Relaxed structures: Pm-3m Pd3Sn(100) on P63/mmc Tl(0001)

8 cells of Pd3Sn(100) on 12 of Tl(0001), with [01-2] along [5-4-10]; the film is strained by +4.6% and −4.7% in the plane and +0.5% along its normal. The learned potential PET-MAD placed the film on the substrate, for up to three pairs of terminations. DFT then relaxed up to 6 Å on each side of the interface, with the rest of the substrate held and the rest of the film rigid, and the same atoms of each slab alone.

The interface (72 Pd, 24 Sn and 60 Tl atoms), relaxed in r2SCAN+rVV10:
156
Lattice="-1.7494 9.0903 0 -13.9954 0 0 0 0 38.4" pbc="T T F"
Tl -12.247 1.008 7.53
Tl -8.748 1.008 7.53
Tl -5.25 1.008 7.53
Tl -1.751 1.008 7.53
Tl -13.997 4.038 7.53
Tl -10.498 4.038 7.53
Tl -6.999 4.038 7.53
Tl -3.5 4.038 7.53
Tl -12.247 7.068 7.53
Tl -8.748 7.068 7.53
Tl -5.25 7.068 7.53
Tl -1.751 7.068 7.53
Tl -13.996 2.016 10.34
Tl -10.498 2.016 10.34
Tl -6.999 2.016 10.34
Tl -3.5 2.016 10.34
Tl -12.247 5.046 10.34
Tl -8.748 5.046 10.34
Tl -5.249 5.046 10.34
Tl -1.75 5.046 10.34
Tl -13.996 8.076 10.34
Tl -10.498 8.076 10.34
Tl -6.999 8.076 10.34
Tl -3.5 8.076 10.34
Tl -12.246 1.01 13.1
Tl -8.747 1.01 13.1
Tl -5.248 1.01 13.1
Tl -1.749 1.01 13.1
Tl -13.995 4.04 13.1
Tl -10.497 4.04 13.1
Tl -6.998 4.04 13.1
Tl -3.499 4.04 13.1
Tl -12.246 7.07 13.1
Tl -8.747 7.07 13.1
Tl -5.248 7.07 13.1
Tl -1.749 7.07 13.1
Tl -7.151 2.101 15.82
Tl -10.488 8.139 15.815
Tl -14.1 1.997 15.911
Tl -10.573 1.998 15.946
Tl -12.125 4.944 15.947
Tl -8.664 5.131 15.927
Tl -1.77 5.1 15.903
Tl -5.222 5.227 15.9
Tl -6.956 8.268 15.899
Tl -13.848 8.047 15.999
Tl -3.506 8.171 16.133
Tl -3.682 2.194 16.185
Tl -8.964 7.281 18.45
Tl -14.193 4.06 18.571
Tl -1.505 7.192 18.629
Tl -9.536 0.413 18.745
Tl -12.564 1.065 18.729
Tl -9.795 3.648 18.669
Tl -1.816 1.285 18.794
Tl -6.403 1.841 18.757
Tl -3.522 4.535 18.807
Tl -6.65 5.058 18.756
Tl -12.057 6.379 18.82
Tl -5.844 8.198 18.868
Pd -13.137 8.211 20.68
Pd -10.948 2.009 20.837
Pd -13.75 2.483 20.815
Pd -5.267 3.515 20.773
Pd -4.88 6.369 20.83
Pd -7.625 6.939 20.817
Pd -8.212 1.357 20.92
Pd -2.511 2.995 20.921
Pd -8.054 4.127 20.924
Pd -10.756 4.849 20.896
Pd -2.171 5.852 20.913
Pd -10.361 7.641 20.868
Pd -1.874 8.745 20.878
Pd -2.806 0.139 21.041
Pd -5.507 0.641 20.989
Pd -13.476 5.321 20.969
Pd -9.884 0.175 22.833
Sn -12.54 0.787 22.793
Sn -6.432 5.273 22.812
Sn -3.36 7.525 22.845
Pd -1.225 1.37 22.909
Sn -4.017 1.87 22.866
Pd -6.715 2.494 22.903
Sn -9.502 3.027 22.901
Pd -12.232 3.58 22.87
Sn -0.993 4.163 22.867
Pd -3.756 4.687 22.873
Pd -9.153 5.9 22.883
Sn -11.894 6.48 22.855
Pd -14.584 7.09 22.853
Pd -6.138 8.025 22.917
Sn -8.856 8.705 22.868
Pd -2.818 0.178 24.846
Pd -8.297 1.316 24.849
Pd -13.426 5.313 24.845
Pd -2.156 5.871 24.837
Pd -5.556 0.742 24.864
Pd -11.033 1.886 24.868
Pd -13.746 2.481 24.907
Pd -2.497 3.027 24.877
Pd -5.224 3.588 24.915
Pd -7.958 4.169 24.868
Pd -10.698 4.738 24.872
Pd -4.896 6.418 24.878
Pd -7.644 6.99 24.917
Pd -10.373 7.58 24.866
Pd -13.098 8.15 24.901
Pd -1.832 8.715 24.857
Sn -12.552 0.751 26.848
Sn -4.023 1.887 26.848
Sn -9.49 3.024 26.848
Sn -0.962 4.16 26.848
Sn -6.429 5.296 26.848
Sn -11.896 6.432 26.848
Sn -3.367 7.569 26.848
Sn -8.834 8.705 26.848
Pd -9.819 0.186 26.887
Pd -1.29 1.323 26.887
Pd -6.757 2.459 26.887
Pd -12.224 3.595 26.887
Pd -3.696 4.731 26.887
Pd -9.163 5.868 26.887
Pd -14.63 7.004 26.887
Pd -6.101 8.14 26.887
Pd -2.82 0.183 28.9
Pd -5.553 0.752 28.876
Pd -8.287 1.319 28.9
Pd -11.02 1.889 28.876
Pd -13.754 2.456 28.9
Pd -2.492 3.025 28.876
Pd -5.225 3.592 28.9
Pd -7.959 4.161 28.876
Pd -10.692 4.728 28.9
Pd -13.426 5.297 28.876
Pd -2.164 5.865 28.9
Pd -4.897 6.434 28.876
Pd -7.631 7.001 28.9
Pd -10.364 7.57 28.876
Pd -13.098 8.137 28.9
Pd -1.836 8.706 28.876
Sn -12.549 0.747 30.831
Sn -4.021 1.884 30.831
Sn -9.488 3.02 30.831
Sn -0.959 4.156 30.831
Sn -6.426 5.293 30.831
Sn -11.893 6.429 30.831
Sn -3.365 7.565 30.831
Sn -8.832 8.701 30.831
Pd -9.813 0.184 30.871
Pd -1.285 1.32 30.871
Pd -6.752 2.457 30.871
Pd -12.219 3.593 30.871
Pd -3.691 4.729 30.871
Pd -9.158 5.865 30.871
Pd -14.624 7.002 30.871
Pd -6.096 8.138 30.871

The strained slab of Pm-3m Pd3Sn(100) alone (72 Pd and 24 Sn atoms), relaxed in r2SCAN+rVV10:
96
Lattice="-1.7494 9.0903 0 -13.9954 0 0 0 0 23.04" pbc="T T F"
Pd -2.81 0.193 6.555
Pd -5.543 0.761 6.588
Pd -8.277 1.328 6.556
Pd -11.01 1.897 6.588
Pd -13.743 2.464 6.555
Pd -2.481 3.033 6.587
Pd -5.214 3.602 6.554
Pd -7.948 4.169 6.586
Pd -10.681 4.737 6.555
Pd -13.415 5.306 6.587
Pd -2.153 5.873 6.556
Pd -4.885 6.443 6.588
Pd -7.619 7.01 6.555
Pd -10.354 7.578 6.587
Pd -13.087 8.147 6.554
Pd -1.827 8.713 6.588
Sn -12.541 0.76 8.428
Sn -4.013 1.897 8.428
Sn -9.479 3.034 8.428
Sn -0.95 4.169 8.428
Sn -6.418 5.306 8.427
Sn -11.884 6.442 8.428
Sn -3.356 7.578 8.43
Sn -8.823 8.714 8.428
Pd -9.808 0.192 8.521
Pd -1.28 1.329 8.521
Pd -6.746 2.467 8.521
Pd -12.213 3.603 8.521
Pd -3.685 4.737 8.521
Pd -9.151 5.874 8.521
Pd -14.617 7.011 8.521
Pd -6.09 8.148 8.521
Pd -2.81 0.194 10.499
Pd -5.545 0.762 10.487
Pd -8.278 1.331 10.498
Pd -11.012 1.899 10.487
Pd -13.744 2.467 10.498
Pd -2.482 3.035 10.488
Pd -5.216 3.602 10.499
Pd -7.95 4.172 10.488
Pd -10.683 4.739 10.498
Pd -13.417 5.308 10.488
Pd -2.155 5.877 10.498
Pd -4.89 6.443 10.487
Pd -7.621 7.012 10.498
Pd -10.355 7.58 10.487
Pd -13.088 8.148 10.499
Pd -1.826 8.717 10.488
Pd -9.809 0.196 12.496
Sn -12.541 0.76 12.457
Pd -1.28 1.332 12.496
Sn -4.013 1.897 12.457
Pd -6.747 2.468 12.496
Sn -9.48 3.033 12.457
Pd -12.214 3.604 12.496
Sn -0.952 4.169 12.457
Pd -3.686 4.741 12.496
Sn -6.419 5.305 12.457
Pd -9.152 5.877 12.496
Sn -11.885 6.442 12.457
Pd -14.62 7.013 12.496
Sn -3.357 7.578 12.457
Pd -6.091 8.15 12.496
Sn -8.824 8.714 12.457
Pd -2.81 0.193 14.509
Pd -5.543 0.761 14.485
Pd -8.277 1.329 14.509
Pd -11.01 1.898 14.485
Pd -13.743 2.465 14.509
Pd -2.482 3.034 14.485
Pd -5.215 3.601 14.509
Pd -7.949 4.17 14.485
Pd -10.682 4.738 14.509
Pd -13.415 5.307 14.485
Pd -2.154 5.874 14.509
Pd -4.887 6.443 14.485
Pd -7.621 7.01 14.509
Pd -10.354 7.579 14.485
Pd -13.088 8.146 14.509
Pd -1.826 8.716 14.485
Sn -12.539 0.757 16.44
Sn -4.011 1.893 16.44
Sn -9.477 3.029 16.44
Sn -0.949 4.166 16.44
Sn -6.416 5.302 16.44
Sn -11.883 6.438 16.44
Sn -3.354 7.574 16.44
Sn -8.822 8.711 16.44
Pd -9.803 0.193 16.481
Pd -1.275 1.33 16.481
Pd -6.742 2.466 16.481
Pd -12.209 3.602 16.481
Pd -3.68 4.739 16.481
Pd -9.147 5.875 16.481
Pd -14.614 7.011 16.481
Pd -6.086 8.147 16.481

The interface (72 Pd, 24 Sn and 60 Tl atoms), relaxed in r2SCAN+rVV10:
156
Lattice="-1.7494 9.0903 0 -13.9954 0 0 0 0 38.4" pbc="T T F"
Tl -12.247 1.008 7.323
Tl -8.748 1.008 7.323
Tl -5.25 1.008 7.323
Tl -1.751 1.008 7.323
Tl -13.997 4.038 7.323
Tl -10.498 4.038 7.323
Tl -6.999 4.038 7.323
Tl -3.5 4.038 7.323
Tl -12.247 7.068 7.323
Tl -8.748 7.068 7.323
Tl -5.25 7.068 7.323
Tl -1.751 7.068 7.323
Tl -13.996 2.016 10.133
Tl -10.498 2.016 10.133
Tl -6.999 2.016 10.133
Tl -3.5 2.016 10.133
Tl -12.247 5.046 10.133
Tl -8.748 5.046 10.133
Tl -5.249 5.046 10.133
Tl -1.75 5.046 10.133
Tl -13.996 8.076 10.133
Tl -10.498 8.076 10.133
Tl -6.999 8.076 10.133
Tl -3.5 8.076 10.133
Tl -12.246 1.01 12.893
Tl -8.747 1.01 12.893
Tl -5.248 1.01 12.893
Tl -1.749 1.01 12.893
Tl -13.995 4.04 12.893
Tl -10.497 4.04 12.893
Tl -6.998 4.04 12.893
Tl -3.499 4.04 12.893
Tl -12.246 7.07 12.893
Tl -8.747 7.07 12.893
Tl -5.248 7.07 12.893
Tl -1.749 7.07 12.893
Tl -3.467 1.927 15.631
Tl -3.452 7.988 15.638
Tl -13.959 2.001 15.688
Tl -10.447 2.102 15.679
Tl -5.208 4.981 15.698
Tl -1.721 4.976 15.661
Tl -12.198 5.087 15.712
Tl -8.71 5.169 15.737
Tl -13.98 8.09 15.718
Tl -10.513 8.198 15.67
Tl -6.881 2.056 15.785
Tl -6.888 8.044 15.791
Tl -1.83 0.694 18.429
Tl -12.261 1.048 18.383
Tl -3.479 3.709 18.428
Tl -14.02 3.968 18.412
Tl -12.319 7.177 18.429
Tl -8.769 1.426 18.489
Tl -10.513 4.309 18.502
Tl -1.82 6.849 18.472
Tl -8.97 7.48 18.479
Tl -5.299 1.007 18.642
Tl -7.195 4.313 18.588
Tl -5.169 6.85 18.57
Pd -3.732 2.171 20.979
Pd -9.235 3.278 21.003
Pd -6.158 5.567 21.035
Pd -3.083 7.865 20.963
Pd -8.585 8.972 21.02
Pd -12.277 1.006 21.113
Pd -14.688 4.448 21.066
Pd -11.618 6.67 21.075
Sn -0.993 1.633 21.247
Sn -6.483 2.708 21.238
Sn -3.426 5.044 21.242
Sn -8.884 6.093 21.25
Sn -14.336 7.277 21.25
Sn -5.839 8.427 21.242
Sn -9.565 0.4 21.263
Sn -11.974 3.832 21.258
Pd -2.544 0.463 23.138
Pd -5.279 1.027 23.08
Pd -10.734 2.157 23.119
Pd -2.233 3.296 23.094
Pd -4.949 3.865 23.146
Pd -7.688 4.411 23.093
Pd -13.157 5.56 23.129
Pd -4.619 6.724 23.08
Pd -10.081 7.825 23.112
Pd -15.582 8.959 23.105
Pd -8.021 1.58 23.153
Pd -13.484 2.723 23.196
Pd -10.424 4.98 23.164
Pd -1.891 6.142 23.163
Pd -7.359 7.269 23.156
Pd -12.829 8.392 23.195
Pd -12.282 1.011 25.115
Pd -3.754 2.152 25.105
Pd -9.209 3.295 25.12
Pd -14.698 4.423 25.119
Pd -6.15 5.568 25.098
Pd -11.615 6.694 25.122
Pd -3.107 7.835 25.115
Pd -8.553 8.984 25.109
Sn -9.54 0.45 25.205
Sn -1.024 1.58 25.204
Sn -6.484 2.725 25.193
Sn -11.949 3.858 25.211
Sn -3.427 4.997 25.197
Sn -8.885 6.129 25.197
Sn -14.363 7.263 25.211
Sn -5.83 8.409 25.194
Pd -2.55 0.448 27.146
Pd -5.282 1.02 27.146
Pd -8.017 1.584 27.146
Pd -10.749 2.157 27.146
Pd -13.484 2.72 27.146
Pd -2.22 3.293 27.146
Pd -4.955 3.857 27.146
Pd -7.687 4.429 27.146
Pd -10.422 4.993 27.146
Pd -13.154 5.566 27.146
Pd -1.894 6.129 27.146
Pd -4.626 6.702 27.146
Pd -7.361 7.265 27.146
Pd -10.093 7.838 27.146
Pd -12.828 8.402 27.146
Pd -15.56 8.974 27.146
Pd -12.275 1.016 29.121
Pd -3.746 2.152 29.121
Pd -9.213 3.288 29.121
Pd -14.68 4.425 29.121
Pd -6.152 5.561 29.121
Pd -11.619 6.697 29.121
Pd -3.09 7.834 29.121
Pd -8.557 8.97 29.121
Sn -9.545 0.445 29.179
Sn -1.016 1.581 29.179
Sn -6.483 2.717 29.179
Sn -11.95 3.854 29.179
Sn -3.422 4.99 29.179
Sn -8.889 6.126 29.179
Sn -14.356 7.262 29.179
Sn -5.827 8.399 29.179
Pd -2.546 0.443 31.025
Pd -8.013 1.579 31.025
Pd -13.48 2.716 31.025
Pd -4.952 3.852 31.025
Pd -10.419 4.988 31.025
Pd -1.89 6.125 31.025
Pd -7.357 7.261 31.025
Pd -12.824 8.397 31.025
Pd -5.275 1.014 31.071
Pd -10.742 2.151 31.071
Pd -2.214 3.287 31.071
Pd -7.681 4.423 31.071
Pd -13.148 5.559 31.071
Pd -4.619 6.696 31.071
Pd -10.086 7.832 31.071
Pd -15.553 8.968 31.071

The strained slab of Pm-3m Pd3Sn(100) alone (72 Pd and 24 Sn atoms), relaxed in r2SCAN+rVV10:
96
Lattice="-1.7494 9.0903 0 -13.9954 0 0 0 0 23.04" pbc="T T F"
Pd -12.274 1.024 6.542
Pd -3.743 2.162 6.542
Pd -9.213 3.295 6.542
Pd -14.683 4.428 6.542
Pd -6.151 5.568 6.542
Pd -11.615 6.709 6.542
Pd -3.09 7.84 6.542
Pd -8.559 8.975 6.542
Sn -9.541 0.454 6.616
Sn -1.012 1.59 6.616
Sn -6.479 2.726 6.616
Sn -11.947 3.863 6.615
Sn -3.419 5 6.615
Sn -8.884 6.135 6.615
Sn -14.352 7.272 6.616
Sn -5.824 8.409 6.615
Pd -5.277 1.024 8.523
Pd -10.744 2.16 8.526
Pd -2.215 3.295 8.529
Pd -7.682 4.432 8.525
Pd -13.149 5.569 8.521
Pd -4.621 6.705 8.526
Pd -10.088 7.841 8.529
Pd -15.555 8.977 8.525
Pd -2.544 0.455 8.562
Pd -8.011 1.591 8.563
Pd -13.478 2.727 8.563
Pd -4.949 3.864 8.563
Pd -10.416 5 8.561
Pd -1.888 6.136 8.562
Pd -7.355 7.272 8.562
Pd -12.822 8.409 8.563
Pd -12.275 1.023 10.52
Pd -3.748 2.158 10.521
Pd -9.213 3.297 10.52
Pd -14.678 4.434 10.52
Pd -6.152 5.569 10.52
Pd -11.62 6.703 10.52
Pd -3.09 7.842 10.52
Pd -8.555 8.979 10.521
Sn -9.542 0.454 10.614
Sn -1.014 1.591 10.614
Sn -6.481 2.727 10.613
Sn -11.947 3.863 10.613
Sn -3.419 4.999 10.614
Sn -8.887 6.136 10.613
Sn -14.353 7.272 10.613
Sn -5.824 8.408 10.613
Pd -2.547 0.454 12.556
Pd -5.279 1.027 12.557
Pd -8.014 1.59 12.556
Pd -10.746 2.163 12.557
Pd -13.481 2.727 12.556
Pd -2.217 3.299 12.557
Pd -4.952 3.863 12.556
Pd -7.684 4.436 12.557
Pd -10.419 4.999 12.556
Pd -13.151 5.572 12.557
Pd -1.891 6.136 12.556
Pd -4.623 6.708 12.557
Pd -7.358 7.272 12.556
Pd -10.089 7.845 12.557
Pd -12.825 8.408 12.556
Pd -15.556 8.981 12.557
Pd -12.271 1.022 14.532
Pd -3.743 2.159 14.532
Pd -9.21 3.295 14.532
Pd -14.677 4.431 14.532
Pd -6.148 5.567 14.532
Pd -11.615 6.704 14.532
Pd -3.087 7.84 14.532
Pd -8.554 8.976 14.532
Sn -9.541 0.451 14.59
Sn -1.013 1.587 14.59
Sn -6.48 2.724 14.59
Sn -11.947 3.86 14.59
Sn -3.418 4.996 14.59
Sn -8.885 6.132 14.59
Sn -14.352 7.269 14.59
Sn -5.824 8.405 14.59
Pd -2.543 0.45 16.435
Pd -8.01 1.586 16.435
Pd -13.477 2.722 16.435
Pd -4.948 3.858 16.435
Pd -10.415 4.995 16.435
Pd -1.887 6.131 16.435
Pd -7.354 7.267 16.435
Pd -12.821 8.403 16.435
Pd -5.272 1.021 16.482
Pd -10.739 2.157 16.482
Pd -2.211 3.293 16.482
Pd -7.677 4.429 16.482
Pd -13.144 5.566 16.482
Pd -4.616 6.702 16.482
Pd -10.083 7.838 16.482
Pd -15.55 8.975 16.482
